Relaxed structures from a DFT study of Mg at the Σ5 (310)[001] symmetric tilt grain boundary in fcc Cu

They can include metastable forms and reference structures, such as a clean host or a free molecule. Learned potentials proposed many of the starting structures, and made any amorphous part.

A periodic cell (Cu159Mg), relaxed in r2SCAN with the first 24 atoms held:
160
Lattice="7.1513 5.6536 0 -7.1513 5.6536 0 0 0 23.2678" pbc="T T T"
Cu 0.894 0.896 0
Cu -4.469 4.713 0
Cu -0.894 4.713 0
Cu 2.682 4.714 0
Cu -2.682 6.549 0
Cu 0.894 6.549 0
Cu 4.47 6.549 0
Cu -0.894 10.367 0
Cu -2.681 3.13 1.147
Cu 0.894 3.131 1.147
Cu -2.682 8.784 1.147
Cu 0.894 8.784 1.147
Cu -0.894 1.404 1.563
Cu -4.469 7.059 1.563
Cu -0.894 7.058 1.563
Cu 2.682 7.058 1.563
Cu -0.894 1.404 21.704
Cu -4.469 7.059 21.704
Cu -0.894 7.058 21.704
Cu 2.682 7.058 21.704
Cu -2.681 3.13 22.12
Cu 0.894 3.131 22.12
Cu -2.682 8.784 22.12
Cu 0.894 8.784 22.12
Cu -6.256 5.355 2.092
Cu -2.678 5.356 2.097
Cu 0.891 5.356 2.097
Cu 4.468 5.355 2.093
Cu -4.467 3.694 2.699
Cu -0.893 3.693 2.706
Cu 2.681 3.694 2.7
Cu -0.893 9.346 2.704
Cu 0.892 1.951 3.282
Cu -2.679 7.607 3.288
Cu 0.892 7.607 3.289
Cu 4.472 7.604 3.283
Cu -4.466 5.928 3.82
Cu -0.892 5.93 3.828
Cu 2.681 5.928 3.82
Cu 6.259 5.934 3.808
Cu -2.679 4.234 4.386
Cu 0.894 4.233 4.386
Cu 4.467 4.24 4.376
Cu 0.899 9.894 4.376
Cu -0.892 2.529 4.973
Cu 2.675 2.534 4.953
Cu -0.891 8.194 4.981
Cu 2.694 8.188 4.953
Cu 0.9 0.841 5.528
Cu -2.683 6.483 5.529
Cu 0.899 6.484 5.529
Cu 4.466 6.495 5.529
Cu -0.892 10.482 6.05
Cu -4.466 4.804 6.084
Cu -0.89 4.785 6.082
Cu 2.684 4.803 6.083
Cu -2.707 8.751 6.625
Cu 0.923 8.753 6.625
Cu -2.687 3.101 6.658
Cu 0.903 3.1 6.659
Cu -0.892 1.394 7.25
Cu -0.89 7.014 7.221
Cu -4.457 7.07 7.236
Cu 2.675 7.071 7.235
Cu -6.221 5.409 7.801
Cu -2.697 5.358 7.796
Cu 0.916 5.357 7.796
Cu 4.436 5.409 7.801
Cu -0.89 3.698 8.331
Cu -4.492 3.694 8.351
Cu 2.712 3.692 8.352
Mg -0.891 9.352 8.366
Cu 0.894 1.978 8.931
Cu 4.474 7.633 8.93
Cu -2.707 7.564 8.962
Cu 0.927 7.566 8.962
Cu -0.889 5.942 9.508
Cu -4.493 5.949 9.553
Cu 2.713 5.949 9.555
Cu 6.259 6.004 9.593
Cu 4.442 4.24 10.139
Cu -2.681 4.274 10.065
Cu 0.902 4.272 10.065
Cu 0.928 9.898 10.138
Cu 2.659 2.526 10.509
Cu -0.892 2.58 10.501
Cu 2.712 8.182 10.509
Cu -0.889 8.109 10.552
Cu -0.889 4.803 11.64
Cu -0.89 10.389 11.639
Cu 0.885 0.943 11.655
Cu -4.434 4.775 11.665
Cu 2.655 4.773 11.665
Cu -2.696 6.619 11.674
Cu 0.918 6.618 11.674
Cu 4.484 6.596 11.652
Cu -0.889 2.538 12.792
Cu 2.676 2.536 12.802
Cu -0.888 8.193 12.831
Cu 2.699 8.19 12.801
Cu -2.662 4.261 13.223
Cu 0.884 4.26 13.224
Cu 4.467 4.26 13.208
Cu 0.907 9.914 13.207
Cu 6.261 5.955 13.734
Cu -4.464 5.962 13.756
Cu -0.89 5.963 13.757
Cu 2.684 5.962 13.756
Cu 0.893 1.963 14.355
Cu -2.683 7.623 14.359
Cu 0.906 7.623 14.359
Cu 4.48 7.617 14.355
Cu -4.461 3.707 14.941
Cu -0.89 3.703 14.945
Cu 2.681 3.707 14.941
Cu -0.89 9.368 14.948
Cu -6.253 5.381 15.474
Cu -2.676 5.384 15.48
Cu 0.897 5.384 15.48
Cu 4.474 5.381 15.474
Cu -0.89 1.413 16.036
Cu -4.469 7.073 16.041
Cu -0.89 7.077 16.04
Cu 2.688 7.073 16.041
Cu -2.677 3.116 16.62
Cu 0.896 3.116 16.62
Cu -2.68 8.772 16.62
Cu 0.899 8.772 16.62
Cu -4.467 4.817 17.185
Cu -0.892 4.818 17.186
Cu 2.683 4.817 17.186
Cu -0.891 10.47 17.189
Cu 0.896 0.848 17.736
Cu -2.679 6.504 17.738
Cu 0.897 6.504 17.738
Cu 4.473 6.501 17.736
Cu -0.892 2.547 18.302
Cu 2.683 2.549 18.304
Cu -0.892 8.202 18.305
Cu 2.685 8.202 18.304
Cu -2.68 4.247 18.884
Cu 0.895 4.247 18.883
Cu 4.47 4.246 18.884
Cu 0.896 9.9 18.884
Cu -4.469 5.937 19.445
Cu -0.893 5.937 19.445
Cu 2.683 5.937 19.445
Cu 6.259 5.937 19.446
Cu 0.895 1.959 19.98
Cu -2.681 7.613 19.981
Cu 0.896 7.613 19.981
Cu 4.471 7.613 19.98
Cu -4.469 3.7 20.568
Cu -0.894 3.699 20.566
Cu 2.681 3.699 20.567
Cu -0.894 9.353 20.568
Cu -6.256 5.359 21.171
Cu -2.681 5.359 21.171
Cu 0.895 5.359 21.171
Cu 4.471 5.359 21.171

A periodic cell (Cu159Mg), relaxed in r2SCAN with the first 24 atoms held:
160
Lattice="7.1513 5.6536 0 -7.1513 5.6536 0 0 0 23.2678" pbc="T T T"
Cu 0.894 0.896 0
Cu -4.469 4.713 0
Cu -0.894 4.713 0
Cu 2.682 4.714 0
Cu -2.682 6.549 0
Cu 0.894 6.549 0
Cu 4.47 6.549 0
Cu -0.894 10.367 0
Cu -2.681 3.13 1.147
Cu 0.894 3.131 1.147
Cu -2.682 8.784 1.147
Cu 0.894 8.784 1.147
Cu -0.894 1.404 1.563
Cu -4.469 7.059 1.563
Cu -0.894 7.058 1.563
Cu 2.682 7.058 1.563
Cu -0.894 1.404 21.704
Cu -4.469 7.059 21.704
Cu -0.894 7.058 21.704
Cu 2.682 7.058 21.704
Cu -2.681 3.13 22.12
Cu 0.894 3.131 22.12
Cu -2.682 8.784 22.12
Cu 0.894 8.784 22.12
Cu -6.256 5.356 2.093
Cu -2.681 5.357 2.094
Cu 0.893 5.357 2.094
Cu 4.469 5.356 2.093
Cu -4.469 3.697 2.699
Cu -0.893 3.7 2.693
Cu 2.683 3.697 2.699
Cu -0.893 9.351 2.7
Cu 0.897 1.955 3.278
Cu -2.678 7.609 3.286
Cu 0.891 7.609 3.285
Cu 4.467 7.609 3.278
Cu -4.463 5.932 3.817
Cu -0.893 5.93 3.824
Cu 2.678 5.932 3.818
Cu 6.258 5.934 3.816
Cu -2.678 4.238 4.378
Cu 0.892 4.238 4.379
Cu 4.47 4.243 4.38
Cu 0.896 9.897 4.379
Cu -0.892 2.546 4.943
Cu 2.688 2.541 4.959
Cu -0.892 8.197 4.964
Cu 2.68 8.195 4.958
Cu 0.903 0.847 5.511
Cu -2.674 6.49 5.529
Cu 0.889 6.49 5.53
Cu 4.463 6.5 5.511
Cu -4.456 4.806 6.071
Cu -0.891 4.795 6.091
Cu 2.674 4.806 6.072
Cu -0.89 10.47 6.073
Cu -2.68 3.104 6.644
Cu 0.896 3.104 6.644
Cu -2.679 8.762 6.639
Cu 0.896 8.762 6.639
Cu -0.89 1.437 7.185
Cu -0.891 7.048 7.224
Cu -4.454 7.061 7.222
Cu 2.673 7.061 7.221
Cu -6.232 5.386 7.747
Cu 4.452 5.385 7.747
Cu -2.672 5.356 7.804
Cu 0.89 5.356 7.804
Cu -4.457 3.692 8.311
Cu 2.677 3.692 8.312
Cu -0.89 9.341 8.306
Cu -0.89 3.679 8.358
Cu 0.923 1.96 8.921
Cu -2.661 7.596 8.896
Cu 0.88 7.596 8.894
Cu 4.447 7.614 8.921
Cu 6.261 5.965 9.364
Cu -0.89 5.924 9.542
Cu -4.451 5.956 9.526
Cu 2.671 5.955 9.525
Cu 4.474 4.256 9.963
Cu 0.9 9.912 9.961
Cu -2.701 4.227 10.094
Cu 0.92 4.227 10.095
Cu -0.89 2.463 10.485
Cu 2.756 2.548 10.476
Cu -0.888 8.171 10.477
Cu 2.614 8.201 10.475
Cu 1.047 1.109 11.639
Cu -0.89 4.709 11.632
Cu -4.546 4.768 11.632
Cu 2.767 4.768 11.631
Mg 6.264 4.968 11.633
Cu -2.67 6.563 11.631
Cu 0.888 6.562 11.633
Cu 4.326 6.759 11.627
Cu -0.889 2.464 12.784
Cu 2.761 2.55 12.792
Cu -0.889 8.171 12.789
Cu 2.617 8.201 12.791
Cu -2.699 4.227 13.17
Cu 0.922 4.227 13.168
Cu 4.475 4.26 13.303
Cu 0.901 9.911 13.304
Cu -0.889 5.923 13.723
Cu -4.449 5.955 13.741
Cu 2.67 5.955 13.74
Cu 6.263 5.966 13.903
Cu 0.927 1.961 14.344
Cu 4.449 7.615 14.345
Cu -2.658 7.597 14.371
Cu 0.882 7.597 14.37
Cu -0.889 3.679 14.909
Cu -4.456 3.692 14.955
Cu 2.678 3.693 14.955
Cu -0.89 9.342 14.96
Cu -6.231 5.387 15.519
Cu -2.67 5.356 15.461
Cu 0.892 5.357 15.461
Cu 4.453 5.387 15.518
Cu -0.889 7.049 16.041
Cu -4.452 7.062 16.045
Cu 2.673 7.061 16.044
Cu -0.889 1.438 16.082
Cu -2.678 3.105 16.622
Cu 0.899 3.105 16.622
Cu -2.677 8.764 16.627
Cu 0.897 8.764 16.626
Cu -4.456 4.807 17.195
Cu -0.891 4.796 17.176
Cu 2.674 4.808 17.196
Cu -0.891 10.471 17.194
Cu -2.672 6.49 17.736
Cu 0.891 6.491 17.736
Cu 0.905 0.847 17.755
Cu 4.465 6.501 17.755
Cu -0.892 2.547 18.324
Cu 2.688 2.542 18.309
Cu -0.892 8.197 18.303
Cu 2.68 8.195 18.308
Cu -2.677 4.239 18.888
Cu 0.893 4.239 18.888
Cu 4.471 4.243 18.887
Cu 0.896 9.897 18.887
Cu -4.463 5.933 19.45
Cu -0.892 5.931 19.443
Cu 2.678 5.933 19.45
Cu 6.259 5.934 19.451
Cu 0.898 1.956 19.988
Cu -2.677 7.609 19.981
Cu 0.892 7.609 19.981
Cu 4.468 7.61 19.988
Cu -4.47 3.697 20.569
Cu -0.894 3.7 20.575
Cu 2.682 3.697 20.569
Cu -0.894 9.35 20.567
Cu -6.255 5.357 21.173
Cu -2.68 5.358 21.173
Cu 0.895 5.358 21.173
Cu 4.47 5.357 21.173

A slab (Cu159Mg), relaxed in r2SCAN with the first 24 atoms held:
160
Lattice="7.1513 5.6536 0 -7.1513 5.6536 0 0 0 35.08" pbc="T T F"
Cu -0.896 1.426 16.55
Cu -4.472 7.081 16.55
Cu -0.896 7.08 16.55
Cu 2.679 7.08 16.55
Cu -2.684 3.153 16.962
Cu 0.891 3.153 16.962
Cu -2.684 8.807 16.962
Cu 0.891 8.807 16.962
Cu 0.891 0.918 18.105
Cu -4.472 4.739 18.09
Cu -0.896 4.739 18.09
Cu 2.679 4.74 18.09
Cu -2.684 6.572 18.105
Cu 0.891 6.572 18.105
Cu 4.467 6.572 18.105
Cu -0.896 10.393 18.09
Cu -2.684 3.146 19.253
Cu 0.891 3.147 19.253
Cu -2.684 8.8 19.253
Cu 0.891 8.8 19.253
Cu -0.896 1.416 19.671
Cu -4.472 7.071 19.671
Cu -0.896 7.07 19.671
Cu 2.679 7.07 19.671
Cu -4.465 4.875 6.498
Cu -0.889 4.875 6.498
Cu 2.687 4.875 6.5
Cu -0.888 10.529 6.499
Cu 0.899 0.875 7.002
Cu -2.677 6.528 7.002
Cu 0.899 6.528 7.002
Cu 4.475 6.528 7.003
Cu -0.889 2.561 7.479
Cu 2.687 2.561 7.479
Cu -0.889 8.215 7.479
Cu 2.687 8.215 7.479
Cu -2.677 4.227 8.013
Cu 0.899 4.228 8.013
Cu 4.475 4.228 8.014
Cu 0.899 9.882 8.014
Cu -4.465 5.982 8.637
Cu -0.89 5.982 8.636
Cu 2.686 5.982 8.637
Cu 6.262 5.982 8.637
Cu 0.898 2.029 9.194
Cu -2.678 7.682 9.194
Cu 0.898 7.682 9.194
Cu 4.473 7.683 9.195
Cu -4.466 3.71 9.751
Cu -0.891 3.711 9.751
Cu 2.685 3.711 9.751
Cu -0.891 9.364 9.751
Cu -6.254 5.393 10.313
Cu -2.679 5.393 10.312
Cu 0.897 5.394 10.313
Cu 4.473 5.393 10.313
Cu -0.891 1.438 10.885
Cu -4.467 7.091 10.885
Cu -0.891 7.091 10.884
Cu 2.685 7.091 10.886
Cu -2.68 3.134 11.455
Cu 0.896 3.134 11.455
Cu -2.68 8.787 11.454
Cu 0.896 8.787 11.455
Cu -4.467 4.828 12.018
Cu -0.892 4.828 12.018
Cu 2.684 4.828 12.018
Cu -0.892 10.482 12.018
Cu 0.896 0.864 12.579
Cu -2.68 6.517 12.579
Cu 0.895 6.517 12.579
Cu 4.471 6.517 12.579
Cu -0.893 2.563 13.146
Cu 2.683 2.563 13.146
Cu -0.893 8.217 13.145
Cu 2.683 8.217 13.146
Cu -2.682 4.262 13.719
Cu 0.894 4.262 13.719
Cu 4.469 4.262 13.718
Cu 0.894 9.915 13.719
Cu -4.471 5.955 14.285
Cu -0.895 5.955 14.285
Cu 2.68 5.955 14.284
Cu 6.256 5.955 14.285
Cu 0.892 1.978 14.824
Cu -2.683 7.631 14.825
Cu 0.892 7.631 14.825
Cu 4.468 7.631 14.824
Cu -4.472 3.718 15.404
Cu -0.896 3.718 15.404
Cu 2.68 3.718 15.404
Cu -0.896 9.372 15.404
Cu -6.259 5.38 16.005
Cu -2.684 5.38 16.006
Cu 0.893 5.379 16.006
Cu 4.468 5.38 16.005
Cu -6.26 5.373 20.203
Cu -2.685 5.373 20.2
Cu 0.89 5.373 20.2
Cu 4.466 5.373 20.203
Cu -4.473 3.712 20.803
Cu -0.897 3.712 20.802
Cu 2.679 3.712 20.803
Cu -0.897 9.367 20.799
Cu 0.893 1.97 21.393
Cu -2.683 7.624 21.39
Cu 0.891 7.624 21.39
Cu 4.467 7.624 21.393
Cu -4.469 5.945 21.93
Cu -0.895 5.944 21.93
Cu 2.68 5.945 21.93
Cu 6.257 5.945 21.93
Cu -2.681 4.255 22.487
Cu 0.893 4.255 22.488
Cu 4.471 4.253 22.493
Cu 0.892 9.907 22.493
Cu -0.894 2.558 23.067
Cu 2.685 2.559 23.068
Cu -0.894 8.215 23.063
Cu 2.679 8.214 23.068
Cu 0.894 0.857 23.634
Cu -2.679 6.516 23.633
Cu 0.891 6.516 23.633
Cu 4.469 6.511 23.634
Cu -4.469 4.822 24.189
Cu -0.894 4.821 24.195
Cu 2.68 4.822 24.19
Cu -0.894 10.474 24.2
Cu -2.681 3.12 24.76
Cu 0.893 3.119 24.76
Cu -2.677 8.783 24.774
Cu 0.889 8.784 24.774
Cu -0.894 1.429 25.336
Cu -4.465 7.094 25.329
Cu -0.893 7.104 25.333
Cu 2.678 7.094 25.329
Cu -6.252 5.415 25.887
Cu -2.68 5.408 25.88
Cu 0.892 5.408 25.88
Cu 4.464 5.415 25.887
Cu -4.458 3.712 26.432
Cu -0.893 3.686 26.432
Cu 2.674 3.712 26.432
Cu -0.892 9.366 26.485
Cu 0.907 1.947 27.077
Cu -2.655 7.625 27.071
Cu 0.873 7.625 27.07
Cu 4.463 7.6 27.077
Cu -0.892 5.909 27.565
Cu 6.26 5.935 27.624
Cu -4.43 5.963 27.601
Cu 2.646 5.963 27.6
Cu -2.678 4.247 28.076
Cu 0.895 4.247 28.076
Cu 4.427 4.303 28.067
Cu 0.942 9.957 28.067
Cu -0.892 2.597 28.578
Cu 2.712 2.612 28.582
Cu 2.656 8.266 28.581
Mg -0.891 8.229 28.933

A slab (Cu159Mg), relaxed in r2SCAN with the first 24 atoms held:
160
Lattice="7.1513 5.6536 0 -7.1513 5.6536 0 0 0 35.08" pbc="T T F"
Cu -0.896 1.426 16.55
Cu -4.472 7.081 16.55
Cu -0.896 7.08 16.55
Cu 2.679 7.08 16.55
Cu -2.684 3.153 16.962
Cu 0.891 3.153 16.962
Cu -2.684 8.807 16.962
Cu 0.891 8.807 16.962
Cu 0.891 0.918 18.105
Cu -4.472 4.739 18.09
Cu -0.896 4.739 18.09
Cu 2.679 4.74 18.09
Cu -2.684 6.572 18.105
Cu 0.891 6.572 18.105
Cu 4.467 6.572 18.105
Cu -0.896 10.393 18.09
Cu -2.684 3.146 19.253
Cu 0.891 3.147 19.253
Cu -2.684 8.8 19.253
Cu 0.891 8.8 19.253
Cu -0.896 1.416 19.671
Cu -4.472 7.071 19.671
Cu -0.896 7.07 19.671
Cu 2.679 7.07 19.671
Cu -4.542 4.771 6.482
Cu -0.815 4.775 6.483
Cu 2.649 4.879 6.501
Cu -0.85 10.533 6.5
Mg -2.683 6.678 6.596
Cu 0.937 0.873 6.99
Cu 0.863 6.526 6.992
Cu 4.475 6.512 7.002
Cu -0.874 2.528 7.49
Cu 2.606 2.621 7.533
Cu 2.671 8.18 7.492
Cu -0.811 8.272 7.531
Cu -2.678 4.221 7.955
Cu 4.475 4.209 7.981
Cu 0.883 4.252 8.075
Cu 0.912 9.904 8.076
Cu -4.433 5.988 8.6
Cu -0.923 5.989 8.6
Cu 2.683 5.969 8.642
Cu 6.265 5.97 8.641
Cu 0.887 2.014 9.216
Cu -2.679 7.684 9.168
Cu 0.907 7.667 9.216
Cu 4.473 7.674 9.19
Cu -4.45 3.712 9.747
Cu -0.909 3.713 9.747
Cu 2.689 3.715 9.781
Cu -0.896 9.367 9.78
Cu -6.246 5.395 10.325
Cu -2.679 5.395 10.285
Cu 0.887 5.395 10.325
Cu 4.473 5.389 10.311
Cu -0.898 1.435 10.889
Cu -4.459 7.088 10.874
Cu -0.9 7.088 10.875
Cu 2.692 7.089 10.889
Cu -2.68 3.133 11.457
Cu 0.89 3.133 11.459
Cu -2.68 8.785 11.463
Cu 0.902 8.787 11.458
Cu -4.46 4.827 12.018
Cu -0.9 4.827 12.018
Cu 2.683 4.831 12.027
Cu -0.891 10.484 12.027
Cu 0.899 0.864 12.578
Cu -2.681 6.513 12.573
Cu 0.891 6.518 12.578
Cu 4.471 6.515 12.584
Cu -0.894 2.562 13.149
Cu 2.681 2.561 13.142
Cu -0.893 8.215 13.142
Cu 2.684 8.215 13.149
Cu -2.683 4.261 13.722
Cu 0.891 4.262 13.719
Cu 4.469 4.262 13.723
Cu 0.896 9.915 13.72
Cu -4.47 5.954 14.286
Cu -0.897 5.954 14.285
Cu 2.678 5.955 14.288
Cu 6.258 5.955 14.288
Cu 0.893 1.977 14.824
Cu -2.684 7.63 14.822
Cu 0.891 7.631 14.824
Cu 4.468 7.63 14.826
Cu -4.472 3.718 15.405
Cu -0.896 3.718 15.405
Cu 2.679 3.717 15.403
Cu -0.896 9.371 15.403
Cu -6.258 5.379 16.006
Cu -2.684 5.379 16.007
Cu 0.891 5.379 16.006
Cu 4.468 5.379 16.006
Cu -6.26 5.373 20.199
Cu -2.685 5.373 20.199
Cu 0.891 5.373 20.199
Cu 4.467 5.373 20.199
Cu -4.472 3.713 20.801
Cu -0.897 3.713 20.801
Cu 2.68 3.713 20.801
Cu -0.896 9.367 20.801
Cu 0.893 1.97 21.392
Cu -2.683 7.623 21.393
Cu 0.892 7.623 21.392
Cu 4.468 7.623 21.392
Cu -4.47 5.945 21.931
Cu -0.894 5.944 21.931
Cu 2.682 5.944 21.931
Cu 6.257 5.944 21.931
Cu -2.682 4.256 22.486
Cu 0.894 4.255 22.486
Cu 4.47 4.256 22.487
Cu 0.894 9.909 22.486
Cu -0.894 2.56 23.065
Cu 2.682 2.56 23.065
Cu -0.893 8.214 23.065
Cu 2.682 8.213 23.065
Cu 0.894 0.859 23.635
Cu -2.682 6.513 23.635
Cu 0.894 6.513 23.635
Cu 4.47 6.513 23.635
Cu -4.47 4.821 24.193
Cu -0.894 4.822 24.193
Cu 2.682 4.822 24.193
Cu -0.894 10.475 24.193
Cu -2.682 3.127 24.76
Cu 0.894 3.127 24.76
Cu -2.682 8.78 24.76
Cu 0.894 8.78 24.76
Cu -0.893 1.441 25.33
Cu -4.469 7.094 25.33
Cu -0.893 7.094 25.33
Cu 2.682 7.094 25.33
Cu -6.257 5.411 25.889
Cu -2.682 5.412 25.889
Cu 0.894 5.412 25.889
Cu 4.47 5.412 25.889
Cu -4.468 3.712 26.439
Cu -0.892 3.712 26.439
Cu 2.684 3.712 26.439
Cu -0.892 9.365 26.439
Cu 0.897 1.957 27.063
Cu -2.679 7.61 27.064
Cu 0.897 7.611 27.064
Cu 4.473 7.611 27.064
Cu -4.468 5.944 27.604
Cu -0.892 5.944 27.603
Cu 2.684 5.944 27.603
Cu 6.259 5.944 27.603
Cu -2.679 4.256 28.076
Cu 0.897 4.256 28.076
Cu 4.472 4.255 28.076
Cu 0.896 9.909 28.076
Cu -0.891 2.603 28.577
Cu 2.684 2.603 28.577
Cu -0.892 8.256 28.578
Cu 2.684 8.257 28.577

A slab (Cu160Mg), relaxed in r2SCAN with the first 24 atoms held:
161
Lattice="7.1513 5.6536 0 -7.1513 5.6536 0 0 0 35.08" pbc="T T F"
Cu -0.896 1.426 16.55
Cu -4.472 7.081 16.55
Cu -0.896 7.08 16.55
Cu 2.679 7.08 16.55
Cu -2.684 3.153 16.962
Cu 0.891 3.153 16.962
Cu -2.684 8.807 16.962
Cu 0.891 8.807 16.962
Cu 0.891 0.918 18.105
Cu -4.472 4.739 18.09
Cu -0.896 4.739 18.09
Cu 2.679 4.74 18.09
Cu -2.684 6.572 18.105
Cu 0.891 6.572 18.105
Cu 4.467 6.572 18.105
Cu -0.896 10.393 18.09
Cu -2.684 3.146 19.253
Cu 0.891 3.147 19.253
Cu -2.684 8.8 19.253
Cu 0.891 8.8 19.253
Cu -0.896 1.416 19.671
Cu -4.472 7.071 19.671
Cu -0.896 7.07 19.671
Cu 2.679 7.07 19.671
Mg 0.898 3.122 5.62
Cu -4.469 4.884 6.495
Cu -0.928 4.873 6.49
Cu 2.724 4.872 6.49
Cu -0.888 10.537 6.493
Cu 0.897 0.863 6.986
Cu -2.682 6.534 6.994
Cu 0.899 6.514 6.967
Cu 4.478 6.533 6.993
Cu -0.916 2.556 7.456
Cu 2.712 2.556 7.457
Cu -0.888 8.211 7.468
Cu 2.684 8.212 7.467
Cu -2.695 4.231 8.024
Cu 4.491 4.232 8.024
Cu 0.899 4.254 8.028
Cu 0.897 9.875 8.016
Cu -4.468 5.982 8.645
Cu -0.899 5.99 8.639
Cu 2.694 5.99 8.639
Cu 6.261 5.982 8.644
Cu 0.896 2.028 9.204
Cu -2.677 7.679 9.197
Cu 0.896 7.668 9.18
Cu 4.47 7.679 9.196
Cu -0.893 3.708 9.741
Cu 2.686 3.708 9.741
Cu -4.472 3.702 9.752
Cu -0.888 9.356 9.752
Cu -6.256 5.394 10.307
Cu -2.68 5.391 10.316
Cu 0.897 5.391 10.307
Cu 4.472 5.392 10.317
Cu -0.893 1.439 10.887
Cu -4.466 7.093 10.887
Cu -0.889 7.089 10.891
Cu 2.682 7.089 10.891
Cu 0.896 8.784 11.449
Cu -2.68 3.132 11.452
Cu 0.896 3.135 11.464
Cu -2.68 8.787 11.454
Cu -4.47 4.828 12.016
Cu -0.891 4.824 12.014
Cu 2.682 4.825 12.014
Cu -0.89 10.481 12.016
Cu 0.894 0.863 12.576
Cu -2.68 6.516 12.581
Cu 0.895 6.514 12.579
Cu 4.47 6.516 12.58
Cu -0.896 2.563 13.147
Cu 2.683 2.564 13.147
Cu -0.894 8.218 13.147
Cu 2.682 8.217 13.147
Cu -2.683 4.262 13.717
Cu 0.893 4.263 13.726
Cu 4.468 4.262 13.718
Cu 0.893 9.915 13.718
Cu -4.472 5.955 14.283
Cu -0.895 5.952 14.283
Cu 2.68 5.953 14.284
Cu 6.256 5.955 14.284
Cu 0.892 1.978 14.822
Cu -2.682 7.631 14.825
Cu 0.892 7.631 14.823
Cu 4.466 7.631 14.825
Cu -4.472 3.719 15.404
Cu -0.897 3.717 15.404
Cu 2.681 3.718 15.405
Cu -0.896 9.373 15.405
Cu -6.258 5.38 16.005
Cu -2.684 5.379 16.006
Cu 0.892 5.379 16.011
Cu 4.469 5.38 16.006
Cu -6.26 5.372 20.201
Cu -2.686 5.372 20.2
Cu 0.891 5.372 20.199
Cu 4.468 5.373 20.2
Cu -4.473 3.712 20.802
Cu -0.897 3.712 20.802
Cu 2.68 3.713 20.802
Cu -0.896 9.366 20.802
Cu 0.893 1.97 21.393
Cu -2.683 7.623 21.392
Cu 0.893 7.623 21.392
Cu 4.468 7.623 21.392
Cu -4.47 5.944 21.932
Cu -0.894 5.944 21.93
Cu 2.681 5.944 21.931
Cu 6.258 5.944 21.932
Cu -2.682 4.255 22.488
Cu 0.894 4.255 22.488
Cu 4.47 4.255 22.488
Cu 0.894 9.908 22.489
Cu -0.894 2.56 23.067
Cu 2.683 2.56 23.067
Cu -0.893 8.213 23.067
Cu 2.682 8.213 23.067
Cu 0.894 0.859 23.637
Cu -2.681 6.513 23.636
Cu 0.894 6.513 23.636
Cu 4.469 6.513 23.636
Cu -4.47 4.821 24.196
Cu -0.894 4.822 24.195
Cu 2.681 4.822 24.195
Cu -0.895 10.475 24.196
Cu -2.682 3.126 24.763
Cu 0.894 3.126 24.762
Cu -2.682 8.78 24.762
Cu 0.894 8.78 24.763
Cu -0.894 1.44 25.332
Cu -4.469 7.094 25.332
Cu -0.893 7.094 25.333
Cu 2.682 7.094 25.333
Cu -6.257 5.411 25.892
Cu -2.681 5.411 25.892
Cu 0.894 5.412 25.892
Cu 4.47 5.412 25.892
Cu -4.468 3.711 26.442
Cu -0.892 3.711 26.442
Cu 2.684 3.712 26.442
Cu -0.892 9.365 26.442
Cu 0.897 1.956 27.066
Cu -2.679 7.611 27.067
Cu 0.897 7.611 27.068
Cu 4.472 7.61 27.067
Cu -4.468 5.943 27.606
Cu -0.892 5.944 27.606
Cu 2.683 5.944 27.606
Cu 6.259 5.943 27.606
Cu -2.679 4.255 28.078
Cu 0.897 4.255 28.079
Cu 4.472 4.256 28.079
Cu 0.897 9.909 28.08
Cu -0.891 2.602 28.58
Cu 2.684 2.603 28.58
Cu -0.891 8.258 28.581
Cu 2.684 8.257 28.582
